Relaxed structures from a DFT study of these cases:
- an O vacancy with added N near the interface of amorphous HfO2 on amorphous InGa3Zn2O8
- an O vacancy near the interface of amorphous HfO2 on amorphous InGa3Zn2O8

They can include metastable forms and reference structures, such as a clean host or a free molecule. Learned potentials proposed many of the starting structures, and made any amorphous part.

A periodic cell (Ga30Hf40In10NO159Zn20, charge +2, net moment 1 μB), relaxed in HSE06:
260
Lattice="11 0 0 0 11 0 0 0 25.96" pbc="T T T"
Ga 0.916 4.837 0.188
O 0.667 1.317 0.373
Ga 1.855 9.333 0.561
O 4.338 10.982 0.648
O 4.567 5.731 0.709
O 0.646 7.973 0.766
O 10.304 5.826 0.933
O 3.514 8.459 0.895
Zn 4.788 1.887 1.005
In 9.768 2.439 1.099
O 7.723 9.959 1.306
Zn 7.309 0.852 1.709
O 1.868 5.486 1.677
O 7.228 5.864 1.698
Zn 7.12 7.965 1.797
In 9.788 9.828 1.856
O 1.027 10.333 1.929
Ga 1.413 1.278 2.13
O 6.246 2.62 2.142
Zn 5.749 4.582 2.095
Ga 4.528 9.78 2.098
O 3.166 2.012 2.179
Ga 0.538 6.755 2.261
O 9.085 7.794 2.341
O 0.602 3.012 2.384
In 3.489 6.771 2.44
O 9.35 0.868 2.475
O 8.913 3.717 2.549
Ga 8.925 5.598 2.545
Zn 2.655 3.83 2.704
O 5.243 8.08 2.855
O 5.784 0.056 2.988
O 1.733 7.853 3.133
O 4.252 4.929 3.364
O 10.617 5.775 3.541
O 3.342 10.171 3.453
Zn 7.572 2.866 3.638
Zn 4.054 1.006 3.711
Ga 1.515 9.657 3.723
Ga 0.184 4.053 3.88
O 10.28 9.659 4.002
O 1.168 0.749 4.062
O 8.2 6.062 4.296
In 10.081 0.801 4.509
In 9.046 7.97 4.497
Ga 6.749 10.668 4.482
O 1.917 4.259 4.559
Ga 5.442 7.902 4.709
O 7.096 8.902 4.681
O 8.016 0.995 4.942
O 3.473 6.916 4.878
O 10.255 2.965 5.034
O 6.612 3.586 5.1
Ga 3.465 5.076 5.148
O 3.69 1.968 5.276
Ga 7.211 5.219 5.551
O 1.593 9.317 5.575
O 5.898 6.469 5.718
O 5.867 0.259 5.983
In 1.887 1.3 5.991
Ga 2.747 8.046 6.107
Zn 5.065 2.929 6.162
O 4.552 8.728 6.327
O 9.697 7.924 6.47
O 10.787 0.353 6.567
Zn 10.987 9.348 6.666
Ga 7.432 1.153 6.764
Ga 10.412 3.421 6.801
O 4.068 4.556 6.83
Ga 4.705 10.419 7.098
O 1.029 2.675 7.301
O 7.9 5.221 7.287
O 10.493 5.168 7.289
O 2.992 0.054 7.376
Zn 5.625 7.268 7.409
O 6.29 2.347 7.595
O 9.056 2.359 7.584
Ga 9.08 6.634 7.623
O 2.003 7.466 7.686
O 8.269 10.81 7.799
Ga 9.886 0.674 8.201
Zn 0.902 5.925 8.212
O 7.353 7.683 8.261
O 5.717 10.428 8.621
In 7.633 3.644 8.695
Ga 4.207 4.72 8.748
O 0.345 9.846 8.679
Ga 7.391 9.467 8.843
O 4.505 6.709 8.89
Ga 2.145 10.392 8.872
Zn 1.806 2.676 8.976
Zn 5.433 1.576 9.208
O 3.761 2.94 9.185
O 10.124 6.914 9.235
Ga 2.797 7.442 9.421
O 5.971 4.69 9.58
O 2.331 5.522 9.564
O 3.381 9.223 9.569
O 1.898 0.814 9.975
O 9.897 1.086 10.045
Ga 10.647 8.68 9.986
O 8.879 9.397 10.115
O 7.114 2.117 10.151
In 6.295 6.693 10.179
O 8.775 4.217 10.435
O 6.357 8.88 10.497
O 1.275 7.822 10.602
Ga 4.792 9.933 10.643
O 1.155 3.242 10.707
Ga 9.472 5.901 10.711
O 4.752 0.746 10.788
Ga 8.299 1.044 11.026
Zn 0.456 0.325 11.114
In 3.256 2.066 11.221
O 8.104 6.939 11.234
Ga 1.8 4.949 11.324
Zn 7.181 3.514 11.674
O 10.854 5.274 11.741
Ga 7.883 8.886 11.653
In 10.358 3.05 11.777
O 3.395 4.062 11.803
O 10.949 9.526 11.837
O 5.128 6.607 11.904
O 7.66 10.803 12.214
O 4.418 9.381 12.352
O 8.496 2.26 12.49
Ga 1.012 8.007 12.501
Ga 4.736 5 12.567
O 10.959 1.184 12.769
O 1.967 6.292 12.802
O 2.76 1.033 12.94
O 6.017 3.838 13.141
Zn 5.591 8.08 13.137
O 7.475 8.424 13.372
O 0.709 3.558 13.463
Zn 3.329 10.278 13.539
Zn 10.265 10.355 13.451
O 10.556 7.42 13.557
Hf 0.114 5.464 13.922
O 8.991 5.279 14.046
O 2.045 8.66 14.004
Hf 7.346 0.683 14.11
Hf 1.424 1.81 14.175
Zn 8.672 7.253 14.247
O 4.103 5.277 14.318
Hf 3.096 6.981 14.627
O 8.893 10.665 14.787
O 5.636 1.777 14.904
O 4.899 7.882 14.959
O 0.462 10.819 14.987
O 2.954 2.807 15.243
Hf 4.905 3.657 15.201
O 6.203 10.391 15.24
O 8.426 2.072 15.265
O 1.522 5.902 15.347
Hf 8.373 4.049 15.5
O 3.114 10.664 15.455
N 10.494 4.378 15.758
O 6.531 4.75 15.963
Hf 9.956 0.896 16.12
O 0.667 1.99 16.068
Hf 1.51 9.514 16.148
O 8.004 7.565 16.186
Hf 4.767 0.469 16.313
Hf 6.249 8.637 16.348
O 2.699 7.703 16.608
O 10.948 8 16.667
O 0.195 4.319 16.879
O 4.435 3.599 17.146
Hf 2.201 2.959 17.196
Hf 1.024 6.376 17.252
O 8.593 4.46 17.445
O 4.877 9.733 17.549
O 10.157 10.404 17.48
O 5.506 7.212 17.648
O 6.098 1.181 17.68
Hf 9.171 8.456 17.749
O 3.471 1.439 17.774
Hf 6.934 5.701 17.846
O 9.57 1.899 17.869
O 7.489 9.606 17.872
O 2.101 9.997 17.936
O 2.224 4.815 18.133
Hf 3.719 8.114 18.446
O 1.128 1.893 18.705
Hf 5.263 2.734 18.839
Hf 10.157 3.685 18.82
O 10.815 5.762 18.849
O 8.272 6.886 18.763
O 1.729 7.478 18.997
Hf 10.194 0.495 19.232
O 6.075 4.63 19.215
Hf 6.602 10.98 19.298
Hf 2.699 0.433 19.384
O 10.201 8.389 19.519
O 3.885 6.468 19.719
O 7.01 2.04 19.846
O 4.702 0.929 19.976
Hf 1.83 5.601 20.023
O 3.447 9.436 20.043
O 8.836 4.487 20.051
O 8.518 10.771 20.099
O 0.819 10.768 20.202
O 4.206 3.418 20.441
O 0.689 3.96 20.372
Hf 9.52 6.427 20.432
O 9.892 2.116 20.46
Hf 0.932 8.756 20.567
O 6.266 9.752 20.941
O 2.426 1.593 21.166
Hf 4.772 5.297 21.19
Hf 7.745 3.215 21.301
O 0.46 6.77 21.282
O 8.193 7.652 21.35
Hf 0.614 2.296 21.537
O 6.692 4.886 21.85
O 2.719 5.559 21.808
Hf 8.217 9.589 21.835
Hf 4.465 9.027 21.877
O 10.383 9.437 21.948
Hf 4.271 2 22.045
O 5.379 7.157 22.004
O 2.367 8.415 22.086
O 9.158 5.537 22.347
O 6.299 2.151 22.494
O 4.299 10.944 22.516
O 4.322 3.964 22.908
Hf 7.295 6.624 22.91
O 8.759 2.773 22.981
O 0.524 3.454 23.137
Hf 1.71 6.77 23.121
O 0.49 0.922 23.224
O 7.297 8.663 23.479
O 8.772 10.71 23.497
Hf 10.762 10.141 23.783
Hf 9.693 4.377 23.903
O 3.224 1.69 24.016
O 0.402 8.189 23.968
O 4.34 8.902 24.005
Hf 7.145 2.185 24.42
O 5.871 5.943 24.444
O 3.178 6.361 24.413
O 0.374 5.774 24.498
O 8.606 6.448 24.624
Hf 3.977 10.839 24.561
O 6.131 0.277 24.663
Hf 1.317 2.175 24.671
Hf 4.201 4.471 24.803
O 1.962 10.27 24.953
O 8.07 3.899 25.078
Hf 7.562 9.941 25.148
O 5.455 2.979 25.402
Hf 10.252 7.338 25.397
Hf 4.715 7.442 25.365
O 10.725 3.483 25.536
O 2.381 3.815 25.462
O 9.67 9.379 25.526
Zn 7.28 5.485 25.801
O 8.253 1.259 25.881
O 6.389 8.343 25.938

A periodic cell (Ga30Hf40In10NO159Zn20, charge +1), relaxed in HSE06:
260
Lattice="11 0 0 0 11 0 0 0 25.96" pbc="T T T"
O 6.296 8.361 0.013
Ga 0.87 4.822 0.191
O 0.63 1.3 0.384
Ga 1.816 9.317 0.569
O 4.513 5.725 0.715
O 4.298 10.959 0.654
O 0.588 7.973 0.787
O 10.279 5.806 0.935
O 3.463 8.439 0.904
Zn 4.757 1.863 1.004
In 9.737 2.411 1.115
O 7.705 9.928 1.332
Zn 7.284 0.822 1.74
O 1.838 5.473 1.673
O 7.19 5.845 1.715
Zn 7.087 7.943 1.802
In 9.775 9.797 1.858
O 1.01 10.324 1.935
Ga 1.393 1.265 2.138
O 6.218 2.595 2.146
Zn 5.721 4.555 2.096
Ga 4.511 9.758 2.094
O 3.144 2 2.18
Ga 0.516 6.74 2.266
O 9.056 7.761 2.346
O 0.578 2.997 2.392
In 3.467 6.75 2.447
O 9.331 0.841 2.485
O 8.882 3.702 2.542
Ga 8.9 5.584 2.55
Zn 2.629 3.818 2.695
O 5.226 8.064 2.85
O 5.772 0.035 3.009
O 1.714 7.832 3.143
O 4.234 4.899 3.355
O 3.328 10.153 3.446
O 10.601 5.755 3.541
Zn 7.553 2.854 3.636
Zn 4.035 0.988 3.709
Ga 1.5 9.641 3.723
Ga 0.176 4.04 3.893
O 10.291 9.63 3.99
O 1.173 0.742 4.066
O 8.199 6.034 4.306
In 10.093 0.779 4.516
In 9.047 7.946 4.498
Ga 6.742 10.648 4.504
O 1.91 4.253 4.555
Ga 5.447 7.871 4.698
O 7.097 8.879 4.671
O 3.494 6.898 4.854
O 8.034 0.954 4.959
O 10.233 2.953 5.033
O 6.604 3.563 5.098
Ga 3.47 5.05 5.14
O 3.699 1.935 5.286
Ga 7.223 5.184 5.569
O 1.622 9.316 5.572
O 5.923 6.45 5.714
O 5.904 0.231 6.028
In 1.905 1.253 6.022
Ga 2.765 8.029 6.087
Zn 5.077 2.887 6.182
O 4.57 8.706 6.312
O 9.735 7.897 6.448
O 10.812 0.327 6.551
Zn 0.026 9.315 6.678
Ga 7.514 1.105 6.792
Ga 10.424 3.387 6.803
O 4.102 4.542 6.798
Ga 4.725 10.377 7.119
O 1.034 2.643 7.303
O 10.533 5.135 7.289
O 7.95 5.173 7.289
O 3.029 0.041 7.405
Zn 5.681 7.271 7.393
O 6.358 2.322 7.586
O 9.099 2.299 7.608
Ga 9.143 6.598 7.609
O 2.028 7.434 7.65
O 8.343 10.754 7.839
O 7.426 7.63 8.241
Ga 9.982 0.599 8.252
Zn 0.905 5.92 8.271
O 5.798 10.331 8.609
In 7.71 3.61 8.725
Ga 4.198 4.713 8.721
O 0.38 9.882 8.656
O 4.553 6.689 8.847
Ga 7.508 9.389 8.877
Ga 2.175 10.438 8.933
Zn 1.65 2.732 9.045
Zn 5.6 1.486 9.145
O 3.69 2.95 9.071
O 10.193 6.922 9.203
Ga 2.857 7.434 9.361
O 5.991 4.637 9.541
O 3.447 9.227 9.503
O 2.356 5.53 9.573
O 1.895 0.865 10.012
O 9.965 0.985 10.085
O 7.231 2.044 10.148
In 6.35 6.635 10.14
Ga 10.752 8.787 10.061
O 8.961 9.317 10.19
O 8.82 4.203 10.508
O 1.383 7.9 10.525
O 6.465 8.817 10.482
Ga 4.917 9.905 10.515
O 4.825 0.724 10.662
O 0.989 3.306 10.738
Ga 9.532 5.907 10.651
Ga 8.387 0.917 11.039
In 3.398 2.127 11.014
O 8.129 6.867 11.224
Zn 0.512 0.556 11.36
Ga 1.784 4.913 11.382
Zn 7.254 3.449 11.648
O 3.453 4.106 11.679
O 10.939 5.499 11.719
Ga 7.937 8.77 11.736
O 5.126 6.671 11.816
O 0.175 9.69 11.837
In 10.332 3.226 12.172
O 7.71 10.671 12.231
O 4.559 9.457 12.254
Ga 1.325 8.184 12.386
O 8.459 2.096 12.539
Ga 4.729 5.073 12.479
O 2.955 1.25 12.784
O 2.12 6.442 12.788
O 0.185 1.476 13.023
O 6.047 3.926 12.998
Zn 5.599 8.098 13.092
Zn 3.493 10.486 13.319
O 1.202 3.958 13.363
O 10.765 7.703 13.391
O 7.525 8.164 13.45
Hf 0.158 5.778 13.837
Zn 10.359 9.565 13.774
O 9.599 4.463 13.867
O 2.348 8.789 13.913
Hf 7.567 0.788 14.067
Hf 1.826 2.226 14.061
O 4.262 5.354 14.291
Hf 3.083 6.947 14.628
Zn 8.208 6.877 14.674
O 8.986 10.602 14.701
O 5.904 1.937 14.84
O 4.843 7.936 14.883
O 3.186 0.214 15.148
Hf 5.375 3.872 15.081
O 8.72 2.066 15.305
O 1.563 5.764 15.318
O 0.417 10.237 15.304
O 6.237 10.521 15.262
O 3.301 2.971 15.458
O 7.138 4.966 15.504
N 9.883 6.266 15.654
O 0.831 1.837 15.802
Hf 8.986 4.041 15.793
Hf 2.154 9.74 16.025
Hf 10.12 0.665 16.052
Hf 4.863 0.775 16.193
O 7.564 7.548 16.423
Hf 5.944 8.769 16.355
O 10.177 7.428 16.543
O 2.523 7.749 16.537
O 10.922 4.01 16.886
O 5.418 3.937 17.098
Hf 0.599 6.025 17.084
O 4.358 9.802 17.121
Hf 1.958 2.938 17.154
O 9.772 10.226 17.522
O 5.238 7.184 17.613
O 6.062 1.134 17.747
O 8.386 4.255 17.688
Hf 6.745 5.623 17.738
O 9.678 1.737 17.814
O 3.57 1.797 17.833
Hf 8.771 8.411 17.893
O 1.913 10.257 17.87
O 2.102 4.794 18.01
O 7.045 9.527 18.084
Hf 3.514 7.975 18.427
O 1.135 1.831 18.642
Hf 5.304 2.83 18.851
Hf 10.071 3.541 18.864
O 10.684 5.629 18.905
O 8.06 6.734 18.855
O 1.527 7.472 18.957
Hf 10.139 0.336 19.203
Hf 2.679 0.493 19.32
Hf 6.524 0.04 19.444
O 5.991 4.783 19.414
O 10.015 8.319 19.534
O 3.688 6.378 19.68
O 6.963 2.111 19.879
O 3.522 9.402 19.911
O 4.669 0.927 20.014
Hf 1.695 5.576 19.958
O 8.447 10.741 20.147
O 8.841 4.374 20.215
O 0.802 10.691 20.184
O 0.688 3.852 20.346
O 9.904 1.976 20.416
O 4.167 3.395 20.441
Hf 9.379 6.345 20.456
Hf 0.767 8.686 20.549
O 2.362 1.554 21.141
O 6.214 9.79 21.07
Hf 4.69 5.29 21.167
O 0.335 6.705 21.288
Hf 7.612 3.271 21.389
O 8.105 7.634 21.395
Hf 0.55 2.231 21.538
O 2.603 5.522 21.764
Hf 4.378 9.019 21.831
Hf 8.148 9.567 21.889
Hf 4.192 1.984 22.037
O 6.575 4.881 21.98
O 5.284 7.161 21.975
O 2.284 8.378 21.994
O 10.303 9.412 21.962
O 9.038 5.535 22.425
O 6.205 2.115 22.541
O 4.186 10.924 22.513
O 4.22 3.949 22.906
O 8.685 2.743 23
Hf 7.217 6.625 22.961
O 0.434 3.41 23.141
Hf 1.653 6.736 23.081
O 0.452 0.883 23.241
O 7.239 8.65 23.539
O 8.726 10.695 23.535
Hf 10.717 10.111 23.796
Hf 9.64 4.338 23.92
O 3.164 1.672 24.03
O 0.363 8.165 23.965
O 4.261 8.878 23.987
Hf 7.08 2.158 24.447
O 3.115 6.34 24.395
O 0.318 5.747 24.487
O 5.802 5.941 24.469
Hf 3.923 10.814 24.553
O 6.075 0.254 24.676
Hf 1.264 2.157 24.675
O 8.53 6.476 24.688
Hf 4.139 4.463 24.795
O 1.912 10.245 24.96
O 8.017 3.879 25.098
Hf 7.516 9.93 25.181
O 5.4 2.973 25.411
Hf 10.214 7.313 25.399
Hf 4.644 7.439 25.364
O 2.326 3.8 25.462
O 9.637 9.36 25.54
O 10.676 3.463 25.553
Zn 7.222 5.464 25.818
O 8.197 1.231 25.904

A periodic cell (Ga30Hf40In10NO159Zn20, net moment 1 μB), relaxed in HSE06:
260
Lattice="11 0 0 0 11 0 0 0 25.96" pbc="T T T"
O 6.246 8.396 0.013
Ga 0.851 4.841 0.165
O 0.632 1.342 0.402
Ga 1.789 9.364 0.564
O 4.494 5.745 0.734
O 4.284 10.987 0.667
O 0.46 8.106 0.85
O 10.264 5.843 0.931
O 3.422 8.458 0.909
Zn 4.761 1.889 0.995
In 9.749 2.436 1.109
O 7.709 9.96 1.288
O 1.814 5.513 1.647
Zn 7.29 0.845 1.689
O 7.174 5.849 1.701
Zn 7.064 7.965 1.774
In 9.778 9.797 1.824
O 1.041 10.375 1.956
Ga 1.403 1.293 2.147
O 6.213 2.621 2.142
Zn 5.693 4.578 2.073
Ga 4.492 9.774 2.093
O 3.151 2.03 2.191
Ga 0.501 6.773 2.252
O 8.999 7.779 2.349
O 0.588 3.029 2.401
In 3.456 6.765 2.448
O 9.343 0.85 2.471
Ga 8.885 5.618 2.533
O 8.902 3.729 2.552
Zn 2.608 3.849 2.696
O 5.21 8.079 2.856
O 5.773 0.052 2.979
O 1.714 7.846 3.135
O 4.217 4.915 3.367
O 10.587 5.797 3.538
O 3.341 10.166 3.479
Zn 7.542 2.882 3.614
Zn 4.046 1.011 3.71
Ga 1.507 9.652 3.726
Ga 0.152 4.074 3.889
O 10.286 9.637 3.972
O 1.169 0.758 4.084
O 8.185 6.049 4.299
In 10.084 0.79 4.498
In 9.034 7.961 4.492
Ga 6.743 10.656 4.466
O 1.886 4.287 4.564
Ga 5.433 7.88 4.706
O 7.083 8.89 4.68
O 8.026 0.964 4.941
O 3.473 6.906 4.878
O 10.246 2.966 5.039
O 6.604 3.573 5.096
Ga 3.453 5.061 5.156
O 3.683 1.963 5.284
Ga 7.216 5.199 5.559
O 1.603 9.3 5.577
O 5.901 6.448 5.717
O 5.87 0.249 5.972
In 1.899 1.257 6.02
Ga 2.758 8.033 6.119
Zn 5.067 2.91 6.174
O 4.568 8.703 6.329
O 9.722 7.907 6.447
O 10.8 0.333 6.55
Zn 0.007 9.328 6.678
Ga 7.455 1.111 6.761
Ga 10.445 3.405 6.806
O 4.073 4.54 6.828
Ga 4.737 10.388 7.1
O 1.044 2.639 7.325
O 7.948 5.197 7.276
O 10.542 5.15 7.296
O 3.023 0.009 7.379
Zn 5.66 7.252 7.409
O 6.33 2.33 7.575
O 9.09 2.334 7.58
Ga 9.128 6.619 7.616
O 2.047 7.436 7.699
O 8.311 10.775 7.791
Ga 9.924 0.653 8.199
O 7.403 7.66 8.231
Zn 0.925 5.909 8.281
O 5.781 10.403 8.593
In 7.693 3.62 8.688
O 0.407 9.836 8.65
Ga 4.216 4.684 8.763
Ga 7.449 9.43 8.85
O 4.549 6.674 8.883
Ga 2.202 10.357 8.9
Zn 1.782 2.678 9.025
O 3.78 2.89 9.14
Zn 5.502 1.531 9.176
O 10.201 6.917 9.206
Ga 2.856 7.405 9.43
O 6.014 4.656 9.552
O 2.375 5.477 9.593
O 3.462 9.194 9.573
O 1.975 0.799 9.97
O 9.925 1.013 10.031
Ga 10.731 8.729 10.01
O 7.187 2.079 10.112
O 8.952 9.344 10.124
In 6.338 6.658 10.174
O 8.855 4.189 10.451
O 6.432 8.852 10.479
O 1.347 7.856 10.57
Ga 9.56 5.89 10.672
Ga 4.867 9.894 10.669
O 4.851 0.711 10.764
O 1.143 3.158 10.775
Ga 8.336 0.967 11.012
Zn 0.511 0.521 11.155
In 3.355 2.024 11.175
O 8.152 6.879 11.167
Ga 1.861 4.827 11.409
Zn 7.272 3.499 11.595
O 3.557 4.042 11.68
O 10.971 5.323 11.683
Ga 7.961 8.825 11.67
O 0.132 9.664 11.81
O 5.133 6.68 11.869
In 10.322 3.177 12.082
O 7.701 10.719 12.2
O 4.518 9.387 12.383
O 8.431 2.128 12.505
Ga 4.763 5.066 12.517
Ga 1.176 8.088 12.452
O 2.13 6.362 12.785
O 2.889 1.015 12.928
O 0.068 1.329 12.88
O 6.21 4.074 13.012
Zn 5.704 8.08 13.181
O 1.311 3.803 13.331
O 10.613 7.48 13.306
O 7.611 8.267 13.359
Zn 10.402 10.397 13.453
Zn 3.457 10.254 13.621
Hf 0.268 5.626 13.845
O 9.753 4.257 13.88
O 2.136 8.639 14.034
Hf 7.433 0.803 14.084
Hf 1.677 2.053 14.086
O 4.275 5.261 14.342
Zn 8.863 7.393 14.505
O 5.769 2.001 14.739
Hf 3.19 6.948 14.687
O 8.919 10.688 14.715
O 4.933 7.944 14.958
Hf 5.613 3.974 15.083
O 0.446 10.635 15.084
O 8.531 2.132 15.332
O 1.671 5.716 15.34
O 6.126 10.604 15.272
O 3.165 2.55 15.488
O 3.25 10.63 15.517
O 7.221 5.005 15.628
N 10.003 6.073 15.593
O 0.581 2.035 15.785
Hf 9.043 4.086 15.821
Hf 9.984 0.807 16.093
Hf 4.633 0.951 16.128
O 7.915 7.901 16.154
Hf 1.583 9.425 16.154
Hf 6.145 8.846 16.436
O 2.737 7.686 16.59
O 10.96 8.036 16.699
O 10.924 4.06 16.976
O 5.356 3.933 17.081
Hf 0.648 6.128 17.059
Hf 1.868 2.943 17.165
O 10.062 10.343 17.502
O 5.964 1.189 17.628
O 5.467 7.168 17.571
O 8.419 4.241 17.739
Hf 9.104 8.449 17.739
Hf 6.809 5.586 17.823
O 3.497 1.807 17.874
O 9.559 1.803 17.869
O 7.455 9.646 17.935
O 4.902 9.713 17.9
O 2.117 10.068 17.903
O 2.144 4.783 18.005
Hf 3.671 8.056 18.44
O 1.068 1.778 18.596
O 8.216 6.804 18.688
Hf 5.266 2.8 18.828
Hf 10.066 3.614 18.892
O 10.744 5.71 18.904
O 1.652 7.488 18.991
Hf 10.057 0.387 19.249
Hf 6.396 10.909 19.225
Hf 2.663 0.462 19.324
O 6.082 4.713 19.456
O 10.119 8.389 19.541
O 3.818 6.401 19.658
O 6.905 2.064 19.818
Hf 1.767 5.598 19.918
O 4.617 0.913 19.991
O 3.259 9.395 20.091
O 8.349 10.782 20.118
O 0.758 10.753 20.172
O 0.726 3.875 20.334
O 8.872 4.484 20.278
O 9.872 2.049 20.441
O 4.163 3.416 20.439
Hf 9.444 6.47 20.442
Hf 0.943 8.739 20.505
O 6.124 9.723 20.926
O 2.359 1.556 21.144
Hf 4.716 5.302 21.187
Hf 7.576 3.261 21.281
O 0.393 6.762 21.265
O 8.047 7.661 21.325
Hf 0.558 2.254 21.518
O 2.642 5.577 21.745
Hf 8.084 9.605 21.8
Hf 4.359 9.033 21.872
O 10.251 9.443 21.927
Hf 4.197 1.989 22.008
O 6.613 4.901 21.993
O 5.264 7.164 22.006
O 2.266 8.419 22.134
O 6.206 2.143 22.516
O 9.109 5.704 22.497
O 4.236 10.949 22.535
O 8.684 2.783 22.912
O 4.218 3.956 22.902
Hf 7.211 6.67 22.951
O 0.474 3.434 23.122
Hf 1.618 6.753 23.07
O 0.414 0.913 23.238
O 7.125 8.715 23.457
O 8.653 10.726 23.48
Hf 10.643 10.131 23.729
Hf 9.669 4.325 23.828
O 3.161 1.696 24.023
O 0.338 8.198 23.976
O 4.24 8.911 24.018
Hf 7.089 2.215 24.41
O 3.081 6.346 24.408
O 0.285 5.777 24.493
O 5.767 5.963 24.469
Hf 3.924 10.85 24.567
O 6.081 0.311 24.708
Hf 1.264 2.152 24.672
O 8.419 6.701 24.747
Hf 4.124 4.478 24.779
O 8.011 3.976 24.985
O 1.922 10.308 24.975
Hf 7.482 9.921 25.125
O 5.409 3.01 25.409
Hf 10.177 7.349 25.386
Hf 4.605 7.449 25.361
O 10.658 3.485 25.522
O 2.312 3.81 25.461
O 9.591 9.414 25.486
Zn 7.216 5.513 25.793
O 8.213 1.351 25.898
